Relaxed structures: P6/mmm LaCu2(0001) on Pm-3m Sc3InN(100)

6 cells of LaCu2(0001) on 5 of Sc3InN(100), with [11-20] along [010]; the film is strained by +4.0% and +0.0% in the plane and −2.9% along its normal. The learned potential PET-MAD placed the film on the substrate, for up to three pairs of terminations. DFT then relaxed up to 6 Å on each side of the interface, with the rest of the substrate held and the rest of the film rigid, and the same atoms of each slab alone.

The interface (36 Cu, 15 In, 18 La, 15 N and 45 Sc atoms), relaxed in r2SCAN+rVV10:
129
Lattice="4.453 0 0 0 22.2651 0 0 0 35.84" pbc="T T F"
Sc 2.228 2.226 6.887
Sc 2.228 6.679 6.887
Sc 2.228 11.132 6.887
Sc 2.228 15.585 6.887
Sc 2.228 20.038 6.887
In 4.452 4.449 6.974
In 4.452 8.902 6.974
In 4.452 13.355 6.974
In 4.452 17.808 6.974
In 4.452 22.261 6.974
Sc 0.002 2.224 9.054
N 2.226 2.222 9.068
Sc 2.229 4.449 9.055
Sc 0.002 6.677 9.054
N 2.226 6.675 9.068
Sc 2.229 8.902 9.055
Sc 0.002 11.13 9.054
N 2.226 11.128 9.068
Sc 2.229 13.355 9.055
Sc 0.002 15.583 9.054
N 2.226 15.581 9.068
Sc 2.229 17.808 9.055
Sc 0.002 20.037 9.054
N 2.226 20.034 9.068
Sc 2.229 22.261 9.055
Sc 2.229 2.228 11.279
In 0 4.45 11.316
Sc 2.229 6.681 11.279
In 0 8.903 11.316
Sc 2.229 11.134 11.279
In 0 13.356 11.316
Sc 2.229 15.587 11.279
In 0 17.809 11.316
Sc 2.229 20.04 11.279
In 0 22.262 11.316
Sc 2.227 0 13.5
Sc 0 2.227 13.5
N 2.227 2.227 13.5
Sc 2.227 4.453 13.5
Sc 0 6.679 13.5
N 2.227 6.679 13.5
Sc 2.227 8.906 13.5
Sc 0 11.133 13.5
N 2.227 11.133 13.5
Sc 2.227 13.359 13.5
Sc 0 15.586 13.5
N 2.227 15.586 13.5
Sc 2.227 17.812 13.5
Sc 0 20.039 13.5
N 2.227 20.039 13.5
In 0 0.018 15.694
Sc 2.227 2.251 15.732
In 0 4.458 15.738
In 0 8.884 15.736
Sc 2.227 11.12 15.733
In 0 13.353 15.717
Sc 2.227 15.574 15.72
In 0 17.822 15.698
Sc 2.227 20.067 15.702
Sc 2.227 6.658 15.77
N 2.227 2.218 17.821
N 2.227 11.142 17.812
N 2.227 15.597 17.823
N 2.227 20.088 17.789
N 2.227 6.649 17.917
Sc 2.227 17.886 17.911
Sc 2.227 13.389 18.041
Sc 2.227 22.237 17.974
Sc 0 2.22 18.11
Sc 0 6.646 18.147
Sc 2.227 8.879 18.087
Sc 0 11.112 18.103
Sc 0 15.548 18.088
Sc 2.227 4.436 18.152
Sc 0 20.109 18.158
Cu 0 17.797 19.422
Cu 0 0.138 19.769
Cu 2.227 1.725 19.835
Cu 0.001 8.752 19.776
Cu 2.227 11.528 19.833
Cu 0 13.142 19.771
Cu 2.226 16.06 19.82
Cu 0.001 4.501 19.902
Cu 2.227 18.534 20.589
Cu 2.227 9.27 20.716
Cu 2.228 3.906 20.834
Cu 0 19.776 20.867
La 2.226 6.58 21.376
La 2.227 21.434 21.711
La 0 10.598 21.914
La 2.226 13.778 21.874
La 0.001 2.392 21.976
La 0 17.044 21.979
Cu 2.227 4.006 23.442
Cu 0 5.21 23.359
Cu 2.226 8.919 23.418
Cu 2.226 18.771 23.352
Cu 0 19.963 23.444
Cu 0 7.717 23.451
Cu 2.226 11.4 23.846
Cu 4.453 0.148 23.851
Cu 2.226 1.464 23.862
Cu 4.452 12.631 23.887
Cu 4.452 15.022 23.928
Cu 2.226 16.264 23.869
La 4.452 2.71 25.551
La 2.225 6.421 25.551
La 4.452 10.132 25.551
La 2.225 13.842 25.551
La 4.452 17.553 25.551
La 2.225 21.264 25.551
Cu 0.01 0.245 27.449
Cu 2.235 1.468 27.45
Cu 2.237 3.956 27.449
Cu 0.008 5.179 27.45
Cu 0.01 7.667 27.449
Cu 2.235 8.89 27.45
Cu 2.237 11.378 27.449
Cu 0.008 12.601 27.45
Cu 0.01 15.088 27.449
Cu 2.235 16.312 27.45
Cu 2.237 18.799 27.449
Cu 0.008 20.023 27.45
La 0.008 2.711 29.034
La 2.235 6.422 29.034
La 0.008 10.133 29.034
La 2.235 13.844 29.034
La 0.008 17.555 29.034
La 2.235 21.266 29.034

The strained slab of P6/mmm LaCu2(0001) alone (36 Cu and 18 La atoms), relaxed in r2SCAN+rVV10:
54
Lattice="4.453 0 0 0 22.2651 0 0 0 22.4" pbc="T T F"
Cu 4.451 0.255 6.732
Cu 2.225 1.461 6.733
Cu 2.224 3.967 6.737
Cu 4.451 5.173 6.737
Cu 4.451 7.678 6.732
Cu 2.224 8.884 6.731
Cu 2.225 11.389 6.732
Cu 4.451 12.594 6.732
Cu 4.45 15.099 6.733
Cu 2.224 16.305 6.733
Cu 2.224 18.81 6.731
Cu 4.451 20.015 6.731
La 4.451 2.712 8.415
La 2.225 6.427 8.415
La 4.452 10.136 8.413
La 2.225 13.846 8.414
La 4.451 17.557 8.413
La 2.225 21.267 8.413
Cu 0 0.246 10.316
Cu 2.227 1.465 10.316
Cu 2.227 3.957 10.314
Cu 0 5.177 10.315
Cu 0 7.669 10.316
Cu 2.227 8.888 10.317
Cu 2.227 11.379 10.315
Cu 0 12.598 10.316
Cu 0 15.09 10.315
Cu 2.226 16.309 10.315
Cu 2.227 18.801 10.316
Cu 0 20.02 10.316
La 0.001 2.709 12.153
La 2.227 6.42 12.153
La 0.001 10.13 12.153
La 2.227 13.841 12.153
La 0.001 17.552 12.153
La 2.227 21.263 12.153
Cu 0.013 0.244 14.052
Cu 2.237 1.467 14.052
Cu 2.239 3.955 14.052
Cu 0.01 5.178 14.052
Cu 0.013 7.666 14.052
Cu 2.237 8.889 14.052
Cu 2.239 11.376 14.052
Cu 0.01 12.6 14.052
Cu 0.013 15.087 14.052
Cu 2.237 16.311 14.052
Cu 2.239 18.798 14.052
Cu 0.01 20.021 14.052
La 0.011 2.71 15.636
La 2.237 6.421 15.636
La 0.011 10.132 15.636
La 2.237 13.843 15.636
La 0.011 17.554 15.636
La 2.237 21.264 15.636

The interface (36 Cu, 15 In, 18 La, 15 N and 45 Sc atoms), relaxed in r2SCAN+rVV10:
129
Lattice="4.453 0 0 0 22.2651 0 0 0 35.84" pbc="T T F"
Sc 4.452 2.221 7.017
Sc 2.227 4.449 7.017
Sc 4.452 6.674 7.017
Sc 2.227 8.902 7.017
Sc 4.452 11.127 7.017
Sc 2.227 13.355 7.017
Sc 4.452 15.58 7.017
Sc 2.227 17.808 7.017
Sc 4.452 20.034 7.017
Sc 2.227 22.261 7.017
N 2.226 2.219 7.124
N 2.226 6.672 7.124
N 2.226 11.125 7.124
N 2.226 15.578 7.124
N 2.226 20.031 7.124
Sc 2.229 2.228 9.307
In 0.002 4.45 9.281
Sc 2.229 6.681 9.307
In 0.002 8.903 9.281
Sc 2.229 11.134 9.307
In 0.002 13.356 9.281
Sc 2.229 15.587 9.307
In 0.002 17.809 9.281
Sc 2.229 20.04 9.307
In 0.002 22.262 9.281
Sc 2.227 0 11.528
Sc 0 2.227 11.528
N 2.227 2.227 11.528
Sc 2.227 4.453 11.528
Sc 0 6.679 11.528
N 2.227 6.679 11.528
Sc 2.227 8.906 11.528
Sc 0 11.133 11.528
N 2.227 11.133 11.528
Sc 2.227 13.359 11.528
Sc 0 15.586 11.528
N 2.227 15.586 11.528
Sc 2.227 17.812 11.528
Sc 0 20.039 11.528
N 2.227 20.039 11.528
Sc 2.226 2.227 13.722
In 4.452 4.465 13.725
In 4.452 8.905 13.748
In 0 13.36 13.732
In 0 17.814 13.749
In 0 22.253 13.725
Sc 2.226 6.692 13.758
Sc 2.226 11.125 13.752
Sc 2.226 15.594 13.752
Sc 2.226 20.027 13.758
Sc 2.226 0.006 15.913
N 2.226 2.227 15.911
Sc 4.452 2.226 15.904
Sc 2.226 4.449 15.914
N 2.226 6.669 15.99
Sc 4.452 6.67 15.996
Sc 2.226 8.899 15.996
N 2.226 11.145 15.962
Sc 4.452 11.15 15.967
Sc 2.226 13.361 15.963
N 2.226 15.576 15.963
Sc 4.452 15.571 15.967
Sc 2.226 17.821 15.998
N 2.226 20.051 15.991
Sc 4.452 20.051 15.999
In 4.452 0.095 18.095
Sc 2.225 2.225 18.109
In 4.452 4.359 18.088
In 4.452 9.021 18.062
In 4.452 17.699 18.064
Sc 2.226 11.176 18.214
In 4.452 13.361 18.176
Sc 2.226 15.545 18.215
Sc 2.225 20.227 18.25
Sc 2.225 6.496 18.25
Cu 2.225 8.647 19.649
Cu 2.225 18.076 19.648
Cu 4.452 7.143 19.767
Cu 4.453 11.279 19.831
Cu 4.453 15.439 19.835
Cu 4.452 19.591 19.759
Cu 2.225 0.382 19.946
Cu 2.225 4.086 19.926
Cu 4.451 4.956 20.626
Cu 4.451 21.773 20.638
Cu 2.227 10.714 20.89
Cu 2.227 16.01 20.892
La 2.213 13.361 21.344
La 4.452 2.234 21.414
La 4.452 9.242 21.867
La 4.452 17.487 21.863
La 2.225 6.224 21.993
La 2.225 20.491 21.989
Cu 4.447 14.618 23.346
Cu 2.225 0.995 23.425
Cu 2.224 3.46 23.438
Cu 4.451 4.663 23.388
Cu 2.221 10.93 23.427
Cu 4.447 12.113 23.353
Cu 2.221 15.799 23.425
Cu 4.451 22.062 23.378
Cu 4.45 7.132 23.932
Cu 2.224 8.479 23.899
Cu 2.224 18.247 23.901
Cu 4.45 19.595 23.932
La 4.449 2.231 25.48
La 2.223 5.942 25.48
La 4.449 9.653 25.48
La 2.223 13.364 25.48
La 4.449 17.075 25.48
La 2.223 20.786 25.48
Cu 2.232 0.99 27.378
Cu 2.235 3.477 27.378
Cu 0.006 4.701 27.378
Cu 0.008 7.188 27.378
Cu 2.232 8.412 27.378
Cu 2.235 10.899 27.378
Cu 0.006 12.122 27.378
Cu 0.008 14.61 27.378
Cu 2.232 15.833 27.378
Cu 2.235 18.321 27.378
Cu 0.006 19.544 27.378
Cu 0.008 22.032 27.378
La 0.006 2.233 28.963
La 2.233 5.944 28.963
La 0.006 9.655 28.963
La 2.233 13.366 28.963
La 0.006 17.076 28.963
La 2.233 20.787 28.963

The interface (36 Cu, 15 In, 18 La, 15 N and 45 Sc atoms), relaxed in r2SCAN+rVV10:
129
Lattice="4.453 0 0 0 22.2651 0 0 0 36" pbc="T T F"
Sc 4.452 2.221 6.551
Sc 2.227 4.449 6.55
Sc 4.452 6.674 6.551
Sc 2.227 8.902 6.55
Sc 4.452 11.127 6.551
Sc 2.227 13.355 6.55
Sc 4.452 15.58 6.551
Sc 2.227 17.808 6.55
Sc 4.452 20.034 6.551
Sc 2.227 22.261 6.55
N 2.226 2.219 6.658
N 2.226 6.672 6.658
N 2.226 11.125 6.658
N 2.226 15.578 6.658
N 2.226 20.031 6.658
Sc 2.229 2.228 8.841
In 0.002 4.45 8.815
Sc 2.229 6.681 8.841
In 0.002 8.903 8.815
Sc 2.229 11.134 8.841
In 0.002 13.356 8.815
Sc 2.229 15.587 8.841
In 0.002 17.809 8.815
Sc 2.229 20.04 8.841
In 0.002 22.262 8.815
Sc 2.227 0 11.062
Sc 0 2.227 11.062
N 2.227 2.227 11.062
Sc 2.227 4.453 11.062
Sc 0 6.679 11.062
N 2.227 6.679 11.062
Sc 2.227 8.906 11.062
Sc 0 11.133 11.062
N 2.227 11.133 11.062
Sc 2.227 13.359 11.062
Sc 0 15.586 11.062
N 2.227 15.586 11.062
Sc 2.227 17.812 11.062
Sc 0 20.039 11.062
N 2.227 20.039 11.062
In 0 8.915 13.248
In 0 17.806 13.248
In 0 0.025 13.294
Sc 2.227 2.227 13.318
In 0 4.43 13.294
Sc 2.226 6.654 13.268
Sc 2.226 11.164 13.283
In 0 13.36 13.285
Sc 2.226 15.556 13.283
Sc 2.226 20.066 13.269
Sc 2.226 8.92 15.408
Sc 2.226 17.803 15.407
Sc 0 6.66 15.458
N 2.226 6.677 15.467
N 2.226 11.147 15.52
Sc 0 11.167 15.501
Sc 0 15.555 15.499
N 2.226 15.575 15.52
N 2.227 20.046 15.469
Sc 0 20.063 15.459
Sc 2.227 0 15.578
Sc 0.001 2.229 15.592
N 2.227 2.229 15.586
Sc 2.227 4.458 15.575
Sc 2.226 13.361 15.607
In 4.451 8.888 17.482
In 4.452 17.833 17.479
Sc 2.225 6.857 17.604
Sc 2.226 19.865 17.608
Sc 2.226 11.038 17.723
Sc 2.226 15.687 17.722
Sc 2.228 2.23 17.788
In 0.001 4.529 17.81
In 0.001 13.361 17.804
In 0.001 22.198 17.811
La 2.238 5.588 20.521
La 2.234 21.169 20.52
La 0.005 2.244 20.632
La 0.006 9.655 20.599
La 2.232 13.374 20.587
La 0.004 17.103 20.601
Cu 0.007 7.157 22.236
Cu 2.233 8.333 22.185
Cu 2.231 18.429 22.184
Cu 0.005 19.605 22.237
Cu 2.231 10.898 22.26
Cu 2.23 15.862 22.258
Cu 2.232 1.019 22.42
Cu 2.232 3.479 22.42
Cu 0.007 4.686 22.374
Cu 0.004 12.134 22.357
Cu 0.004 14.627 22.356
Cu 0.006 22.076 22.377
La 2.231 5.998 24.176
La 0.002 9.666 24.151
La 2.229 13.383 24.196
La 0.002 17.099 24.151
La 2.23 20.768 24.177
La 0.004 2.25 24.257
Cu 2.231 1.003 26.032
Cu 2.235 3.499 26.032
Cu 0.005 4.714 26.032
Cu 0.008 7.21 26.032
Cu 2.231 8.425 26.032
Cu 2.235 10.921 26.032
Cu 0.005 12.136 26.032
Cu 0.008 14.631 26.032
Cu 2.231 15.847 26.032
Cu 2.235 18.342 26.032
Cu 0.005 19.557 26.032
Cu 0.008 22.053 26.032
La 0.013 2.252 27.906
La 2.239 5.963 27.906
La 0.013 9.674 27.906
La 2.239 13.384 27.906
La 0.013 17.095 27.906
La 2.239 20.806 27.906
Cu 2.238 1.007 29.584
Cu 2.239 3.504 29.582
Cu 0.011 4.718 29.584
Cu 0.012 7.215 29.582
Cu 2.238 8.429 29.584
Cu 2.239 10.926 29.582
Cu 0.011 12.14 29.584
Cu 0.012 14.637 29.582
Cu 2.238 15.851 29.584
Cu 2.239 18.348 29.582
Cu 0.011 19.562 29.584
Cu 0.012 22.058 29.582

The strained slab of P6/mmm LaCu2(0001) alone (36 Cu and 18 La atoms), relaxed in r2SCAN+rVV10:
54
Lattice="4.453 0 0 0 22.2651 0 0 0 22.4" pbc="T T F"
La 0.004 2.254 6.699
La 2.23 5.965 6.699
La 0.004 9.676 6.699
La 2.23 13.387 6.699
La 0.004 17.097 6.699
La 2.23 20.808 6.699
Cu 2.231 1.004 8.322
Cu 2.231 3.506 8.322
Cu 0.004 4.715 8.322
Cu 0.004 7.217 8.322
Cu 2.231 8.425 8.322
Cu 2.231 10.928 8.322
Cu 0.004 12.136 8.322
Cu 0.004 14.639 8.322
Cu 2.231 15.847 8.322
Cu 2.231 18.35 8.322
Cu 0.004 19.558 8.322
Cu 0.004 22.061 8.322
La 0.003 2.257 10.242
La 2.23 5.968 10.242
La 0.003 9.679 10.242
La 2.23 13.389 10.242
La 0.003 17.1 10.242
La 2.23 20.811 10.242
Cu 2.232 1.011 12.08
Cu 2.235 3.507 12.079
Cu 0.005 4.722 12.08
Cu 0.009 7.218 12.079
Cu 2.232 8.433 12.08
Cu 2.235 10.928 12.079
Cu 0.005 12.144 12.08
Cu 0.009 14.639 12.079
Cu 2.232 15.854 12.08
Cu 2.235 18.35 12.079
Cu 0.005 19.565 12.08
Cu 0.009 22.061 12.079
La 0.013 2.26 13.953
La 2.24 5.971 13.953
La 0.013 9.681 13.953
La 2.24 13.392 13.953
La 0.013 17.103 13.953
La 2.24 20.814 13.953
Cu 2.238 1.015 15.631
Cu 2.239 3.512 15.63
Cu 0.012 4.726 15.631
Cu 0.013 7.223 15.63
Cu 2.238 8.437 15.631
Cu 2.239 10.934 15.63
Cu 0.012 12.148 15.631
Cu 0.013 14.645 15.63
Cu 2.238 15.859 15.631
Cu 2.239 18.355 15.63
Cu 0.012 19.57 15.631
Cu 0.013 22.066 15.63
